Relaxed structures from a DFT study of Bi on N's site at the I1 stacking fault on (0001) in GaN (P63mc)

They can include metastable forms and reference structures, such as a clean host or a free molecule. Learned potentials proposed many of the starting structures, and made any amorphous part.

A guest at one site (BiGa108N107), relaxed in r2SCAN:
216
Lattice="9.551 -5.5143 0 0 11.0286 0 -1.5918 0.9191 23.3344" pbc="T T T"
N 4.775 -2.757 1.93
Bi 1.591 2.757 1.867
N 7.959 2.757 1.93
N 7.827 -2.776 1.953
N 3.266 -0.105 1.953
N 6.398 -0.018 1.955
N 4.908 2.738 1.953
N 6.336 5.496 1.955
N -0.05 5.638 1.953
N 3.233 5.638 1.953
N 1.592 8.308 1.955
N -0.083 10.923 1.953
Ga 4.845 -0.977 2.602
Ga 1.592 -0.884 2.601
Ga 7.99 -0.937 2.601
Ga 6.452 1.806 2.602
Ga 7.889 4.538 2.602
Ga 4.745 4.578 2.601
Ga 6.282 7.321 2.602
Ga -0.015 7.442 2.602
Ga 3.198 7.442 2.602
Ga 9.202 -3.878 2.755
Ga 3.532 1.637 2.755
Ga 1.592 4.998 2.755
N 1.592 -0.909 4.565
N 4.791 -0.93 4.563
N 7.968 -0.924 4.564
N 6.385 1.83 4.563
N 4.766 4.59 4.565
N 7.944 4.584 4.563
N 6.35 7.345 4.563
N -0.002 7.371 4.563
N 3.185 7.371 4.563
N -0.071 1.797 4.668
N 3.254 1.797 4.668
N 1.592 4.677 4.668
Ga 1.591 2.757 5.144
Ga 4.775 -2.757 5.218
Ga 7.92 -2.747 5.248
Ga 3.195 -0.039 5.248
Ga 6.373 -0.004 5.206
Ga 4.814 2.767 5.248
Ga 7.959 2.757 5.218
Ga -0.028 5.543 5.248
Ga 3.211 5.543 5.248
Ga 6.361 5.511 5.206
Ga 1.592 8.278 5.206
Ga -0.011 10.99 5.248
N 1.591 2.757 7.122
N 4.775 -2.757 7.165
N 7.944 -2.749 7.186
N 3.184 -0.017 7.186
N 6.366 0.001 7.158
N 4.79 2.766 7.186
N 7.959 2.757 7.165
N -0.015 5.523 7.186
N 3.198 5.523 7.186
N 6.369 5.515 7.158
N 1.592 8.269 7.158
N -0.001 11.011 7.186
Ga 4.782 -0.922 7.808
Ga 7.95 -0.914 7.816
Ga 0.003 1.84 7.779
Ga 3.18 1.84 7.778
Ga 6.373 1.834 7.808
Ga 1.592 4.592 7.779
Ga 4.784 4.6 7.815
Ga 7.953 4.592 7.808
Ga 6.362 7.349 7.808
Ga 0 7.359 7.808
Ga 3.183 7.359 7.808
Ga 1.591 10.099 7.815
N 0.001 1.839 9.734
N 3.182 1.839 9.733
N 1.592 4.594 9.734
N 4.779 -0.919 9.752
N 7.957 -0.918 9.758
N 6.37 1.835 9.752
N 4.777 4.597 9.757
N 7.955 4.594 9.752
N 6.365 7.35 9.753
N 0.001 7.356 9.753
N 3.183 7.356 9.752
N 1.591 10.107 9.757
Ga 4.776 -2.757 10.384
Ga 7.961 -2.76 10.376
Ga -0.001 0.003 10.376
Ga 3.184 0.003 10.374
Ga 6.368 -0.001 10.389
Ga 1.591 2.757 10.37
Ga 4.773 2.755 10.374
Ga 7.959 2.757 10.384
Ga 0.003 5.514 10.376
Ga 3.18 5.514 10.376
Ga 6.367 5.514 10.387
Ga 1.592 8.272 10.387
N 4.776 -2.757 12.33
N 7.96 -2.758 12.327
N -0.001 0.002 12.326
N 3.184 0.002 12.323
N 6.368 -0.001 12.334
N 1.591 2.757 12.322
N 4.774 2.756 12.323
N 7.959 2.756 12.33
N 0.001 5.514 12.327
N 3.181 5.514 12.326
N 6.368 5.514 12.332
N 1.592 8.271 12.332
Ga 7.959 -4.595 12.966
Ga 3.184 -1.836 12.962
Ga 6.369 -1.84 12.965
Ga 1.592 0.92 12.961
Ga 4.774 0.92 12.961
Ga 7.962 0.919 12.965
Ga 0.001 3.676 12.963
Ga 3.183 3.675 12.961
Ga 6.365 3.675 12.962
Ga 1.591 6.433 12.966
Ga 4.774 6.433 12.961
Ga -0.001 9.192 12.961
N 3.184 -1.837 14.907
N 6.367 -1.84 14.912
N 1.593 0.919 14.909
N 4.774 0.92 14.904
N 7.96 0.92 14.912
N 0 3.676 14.912
N 3.184 3.675 14.909
N 6.366 3.676 14.907
N 1.591 6.435 14.912
N 4.776 6.434 14.904
N 7.957 6.433 14.912
N 0 9.19 14.904
Ga 7.959 -2.758 15.546
Ga 3.187 -0.001 15.542
Ga 6.364 0.002 15.535
Ga 1.593 2.756 15.544
Ga 4.778 2.755 15.542
Ga 7.959 2.762 15.542
Ga 0 5.515 15.546
Ga 3.186 5.515 15.536
Ga 6.363 5.512 15.541
Ga 1.591 8.276 15.541
Ga 4.772 8.269 15.542
Ga 0 11.026 15.536
N 7.955 -2.759 17.497
N 3.191 -0.004 17.487
N 6.36 0.004 17.478
N 1.596 2.755 17.496
N 4.783 2.752 17.487
N 7.959 2.766 17.487
N 0 5.519 17.497
N 3.19 5.518 17.478
N 6.359 5.51 17.487
N 1.591 8.281 17.487
N 4.768 8.267 17.487
N 0 11.021 17.478
Ga 3.183 -1.838 18.134
Ga 6.351 -1.83 18.107
Ga 1.593 0.902 18.107
Ga 4.775 0.919 18.134
Ga 7.944 0.929 18.107
Ga 0 3.676 18.121
Ga 3.199 3.684 18.107
Ga 6.367 3.676 18.134
Ga 1.606 6.443 18.107
Ga 4.776 6.433 18.134
Ga 7.958 6.416 18.107
Ga 0 9.19 18.134
N 6.335 -1.824 20.046
N 1.595 0.884 20.047
N 7.93 0.94 20.046
N 3.215 3.691 20.047
N 7.955 6.398 20.046
N 1.62 6.454 20.046
N 3.183 -1.838 20.083
N 4.776 0.919 20.085
N 0 3.676 20.088
N 6.367 3.676 20.083
N 4.775 6.433 20.085
N 0 9.191 20.085
Ga 7.899 -2.792 20.615
Ga 1.651 2.723 20.616
Ga 0 5.583 20.615
Ga 0 0.002 20.727
Ga 3.19 -0.005 20.727
Ga 6.369 -0.001 20.727
Ga 4.783 2.754 20.727
Ga 7.958 2.765 20.727
Ga 3.182 5.513 20.727
Ga 6.361 5.509 20.727
Ga 1.593 8.28 20.727
Ga 4.768 8.269 20.727
N 7.881 -2.802 22.536
N 1.67 2.712 22.536
N 0 5.604 22.536
N 0 0.02 22.689
N 3.197 -0.004 22.677
N 6.384 -0.01 22.689
N 4.785 2.747 22.677
N 7.963 2.771 22.677
N 3.166 5.504 22.689
N 6.353 5.511 22.677
N 1.588 8.285 22.677
N 4.765 8.261 22.677
Ga 0 3.676 22.781
Ga 6.366 -1.857 23.321
Ga 3.183 -1.838 23.315
Ga 1.608 0.927 23.321
Ga 4.789 0.911 23.329
Ga 3.185 3.658 23.321
Ga 6.367 3.676 23.315
Ga -1.577 6.444 23.321
Ga 1.576 6.444 23.321
Ga 4.761 6.425 23.329
Ga 7.942 6.441 23.321
Ga 0 9.207 23.329

A guest at one site (BiGa108N107), relaxed in r2SCAN:
216
Lattice="9.551 -5.5143 0 0 11.0286 0 -1.5918 0.9191 23.3344" pbc="T T T"
Ga 7.874 -2.725 0.009
Ga 0.03 0.018 0.008
Ga 6.336 0.018 0.008
Ga 9.481 0.057 0.009
Ga 8.044 2.789 0.009
Ga 3.183 5.479 0.008
Ga 6.437 5.572 0.009
Ga 1.577 8.182 0.009
Ga 4.79 8.182 0.009
Ga 3.183 -0.403 0.163
Ga 1.243 2.958 0.162
Ga 5.124 2.959 0.163
N 7.942 -2.749 1.97
N 0.009 0.005 1.972
N 6.358 0.005 1.972
N 7.976 2.765 1.971
N -0.016 5.525 1.97
N 3.183 5.504 1.972
N 6.382 5.526 1.97
N 1.59 8.253 1.97
N 4.777 8.253 1.971
N 3.183 -0.082 2.075
N 1.521 2.798 2.075
N 4.846 2.798 2.075
Ga 6.367 -3.676 2.625
Ga 7.953 -0.916 2.613
Ga 3.183 1.838 2.551
Ga 7.965 4.599 2.613
Ga 3.183 7.345 2.613
Ga 0 7.352 2.625
Ga 4.803 -0.948 2.655
Ga -0.039 1.829 2.655
Ga 6.406 1.828 2.655
Ga 1.58 4.634 2.655
Ga 4.786 4.634 2.656
Ga 1.563 10.081 2.656
N 3.183 1.838 4.53
N 6.367 -3.676 4.572
N 4.79 -0.928 4.593
N 7.961 -0.92 4.566
N -0.015 1.83 4.593
N 6.382 1.83 4.593
N 1.591 4.612 4.593
N 4.775 4.613 4.593
N 7.957 4.594 4.566
N 0 7.352 4.572
N 3.183 7.355 4.566
N 1.577 10.101 4.593
Ga 7.953 -2.753 5.215
Ga 3.183 0.004 5.186
Ga 6.376 -0.005 5.222
Ga 1.594 2.756 5.187
Ga 4.772 2.756 5.186
Ga 7.965 2.761 5.215
Ga -0.006 5.517 5.215
Ga 3.183 5.524 5.223
Ga 6.373 5.518 5.215
Ga 1.592 8.264 5.215
Ga 4.775 8.264 5.215
Ga -0.009 11.024 5.223
N 3.183 0.002 7.14
N 1.593 2.757 7.142
N 4.774 2.756 7.14
N 7.957 -2.755 7.16
N 6.369 -0.001 7.164
N 7.962 2.76 7.159
N -0.004 5.515 7.16
N 3.183 5.517 7.164
N 6.371 5.515 7.16
N 1.592 8.268 7.16
N 4.774 8.268 7.159
N -0.002 11.028 7.164
Ga 6.367 -3.676 7.794
Ga 1.595 -0.918 7.783
Ga 4.772 -0.918 7.783
Ga 7.959 -0.919 7.796
Ga 0.002 1.841 7.786
Ga 3.183 1.838 7.78
Ga 6.365 1.841 7.783
Ga 1.59 4.592 7.786
Ga 4.776 4.592 7.783
Ga 7.96 4.596 7.796
Ga 0 7.352 7.794
Ga 3.183 7.352 7.796
N 6.368 -3.675 9.738
N 1.593 -0.918 9.731
N 4.773 -0.918 9.731
N 7.96 -0.919 9.739
N 0.001 1.839 9.735
N 3.183 1.838 9.73
N 6.366 1.84 9.731
N 1.591 4.594 9.735
N 4.775 4.594 9.731
N 7.959 4.595 9.74
N -0.001 7.352 9.738
N 3.184 7.352 9.74
Ga 4.775 -2.755 10.366
Ga 7.96 -2.757 10.369
Ga 0.002 0 10.365
Ga 3.183 0.001 10.364
Ga 6.366 0.001 10.361
Ga 1.593 2.757 10.367
Ga 4.774 2.758 10.364
Ga 7.958 2.756 10.366
Ga 0 5.513 10.369
Ga 3.184 5.512 10.365
Ga 6.365 5.514 10.364
Ga 1.591 8.273 10.364
N 4.775 -2.756 12.312
N 7.958 -2.756 12.317
N 0.001 -0.001 12.315
N 3.183 -0.001 12.314
N 6.367 0 12.307
N 1.592 2.757 12.318
N 4.776 2.759 12.314
N 7.958 2.757 12.312
N -0.001 5.514 12.317
N 3.185 5.514 12.315
N 6.365 5.514 12.309
N 1.591 8.273 12.309
Ga 6.364 -1.835 12.949
Ga 4.778 0.918 12.943
Ga 7.955 0.921 12.949
Ga 6.37 3.678 12.949
Ga 1.592 6.437 12.943
Ga 4.779 6.436 12.949
Ga 7.956 6.431 12.943
Ga -0.001 9.186 12.949
Ga 3.183 9.187 12.949
Ga 1.592 0.918 12.953
Ga -0.001 3.676 12.954
Ga 3.185 3.677 12.953
N 6.359 -1.833 14.894
N 1.592 0.915 14.904
N 4.782 0.915 14.885
N 7.951 0.923 14.894
N -0.004 3.678 14.905
N 3.187 3.679 14.904
N 6.374 3.681 14.894
N 1.592 6.441 14.885
N 4.783 6.438 14.894
N 7.952 6.429 14.885
N 0 9.182 14.894
N 3.183 9.182 14.894
Ga 4.775 -2.757 15.542
Ga 7.943 -2.765 15.514
Ga 3.198 -0.01 15.514
Ga 6.367 0 15.542
Ga 4.791 2.749 15.514
Ga 1.592 2.757 15.529
Ga 7.959 2.757 15.542
Ga -0.001 5.532 15.514
Ga 3.185 5.532 15.514
Ga 6.367 5.514 15.541
Ga 1.591 8.272 15.541
Ga -0.015 11.019 15.514
N 4.775 -2.757 17.491
N 7.927 -2.772 17.454
N 3.212 -0.02 17.454
N 6.366 0 17.493
N 4.807 2.743 17.454
N 1.592 2.757 17.495
N 7.959 2.757 17.491
N -0.004 5.55 17.454
N 3.187 5.55 17.454
N 6.367 5.515 17.493
N 1.592 8.271 17.493
N -0.029 11.008 17.454
Ga 1.591 0.85 18.023
Ga -0.06 3.711 18.022
Ga 3.243 3.711 18.023
Ga 7.96 -4.594 18.134
Ga 6.359 -1.835 18.134
Ga 4.774 0.92 18.134
Ga 7.952 0.924 18.134
Ga 6.375 3.679 18.134
Ga 1.591 6.432 18.134
Ga 4.782 6.439 18.134
Ga -0.002 9.182 18.134
Ga 3.185 9.182 18.134
N 1.591 0.829 19.943
N -0.078 3.721 19.943
N 3.261 3.721 19.943
N 7.976 -4.585 20.096
N 6.357 -1.828 20.084
N 4.758 0.929 20.096
N 7.945 0.923 20.084
N 6.377 3.686 20.084
N 1.592 6.413 20.096
N 4.789 6.437 20.084
N 0.003 9.177 20.084
N 3.18 9.177 20.084
Ga 1.591 2.757 20.188
Ga 4.775 -2.757 20.723
Ga 7.957 -2.738 20.728
Ga 3.168 -0.011 20.729
Ga 6.353 0.008 20.736
Ga 4.777 2.776 20.729
Ga 7.959 2.757 20.723
Ga -0.017 5.506 20.728
Ga 3.2 5.506 20.728
Ga 6.381 5.522 20.736
Ga 1.591 8.255 20.736
Ga 0.015 11.018 20.728
Bi 1.592 2.757 22.608
N 4.775 -2.757 22.672
N 7.827 -2.738 22.694
N 3.233 -0.124 22.695
N 6.336 0.018 22.697
N 4.908 2.776 22.695
N 7.959 2.757 22.672
N 6.398 5.533 22.697
N -0.083 5.619 22.694
N 3.266 5.62 22.695
N 1.592 8.235 22.697
N -0.05 10.905 22.695
